Relaxed structures from a DFT study of gaseous Cu(acac)(NH3); name: (acetylacetonato)(ammine)copper

They can include metastable forms and fragments. An ion may have rearranged or come apart. Learned potentials proposed many of the starting structures.

The neutral form of Cu(acac)(NH3) (5 C, 1 Cu, 10 H, 1 N and 2 O atoms, singlet), relaxed in ωB97X-D3(BJ):
19
pbc="F F F"
Cu -1.239 -1.554 0.116
C -1.386 2.394 1.445
C -0.853 1.138 0.784
O -1.641 0.138 0.857
C 0.413 1.192 0.176
C 1.101 0.144 -0.495
C 2.473 0.457 -1.07
O 0.686 -1.032 -0.664
H -0.692 3.243 1.374
H -1.593 2.18 2.505
H -2.344 2.666 0.975
H 0.928 2.152 0.226
H 3.21 -0.226 -0.621
H 2.459 0.255 -2.153
H 2.788 1.495 -0.899
N -1.128 -3.416 -0.535
H -1.839 -3.676 -1.21
H -1.118 -4.124 0.191
H -0.224 -3.425 -1.003

The cation of Cu(acac)(NH3) (5 C, 1 Cu, 10 H, 1 N and 2 O atoms, charge +1, doublet), relaxed in ωB97X-D3(BJ):
19
pbc="F F F"
Cu -1.727 0.426 0.343
C 1.761 2.568 0.292
C 0.843 1.389 0.173
O -0.399 1.645 0.411
C 1.332 0.121 -0.17
C 0.545 -1.033 -0.3
C 1.172 -2.345 -0.675
O -0.731 -1.084 -0.122
H 2.802 2.301 0.078
H 1.428 3.354 -0.403
H 1.685 2.978 1.311
H 2.402 0.025 -0.348
H 0.951 -3.086 0.109
H 2.257 -2.26 -0.807
H 0.714 -2.707 -1.608
N -3.513 -0.428 0.424
H -3.956 -0.394 1.341
H -4.188 -0.058 -0.244
H -3.377 -1.413 0.195

The anion of Cu(acac)(NH3) (5 C, 1 Cu, 10 H, 1 N and 2 O atoms, charge -1, doublet), relaxed in ωB97X-D3(BJ):
19
pbc="F F F"
Cu 1.741 1.455 1.633
C -0.884 -2.099 1.474
C -0.285 -0.737 1.134
O 0.679 -0.374 1.85
C -0.858 -0.025 0.048
C -0.469 1.259 -0.415
C -1.25 1.849 -1.587
O 0.463 1.972 0.028
H -0.099 -2.866 1.375
H -1.205 -2.092 2.528
H -1.737 -2.369 0.834
H -1.697 -0.501 -0.465
H -0.552 2.051 -2.414
H -2.057 1.191 -1.944
H -1.679 2.815 -1.276
N 2.618 -0.56 -0.917
H 1.603 -0.584 -0.975
H 2.851 0.429 -0.96
H 2.817 -0.815 0.048
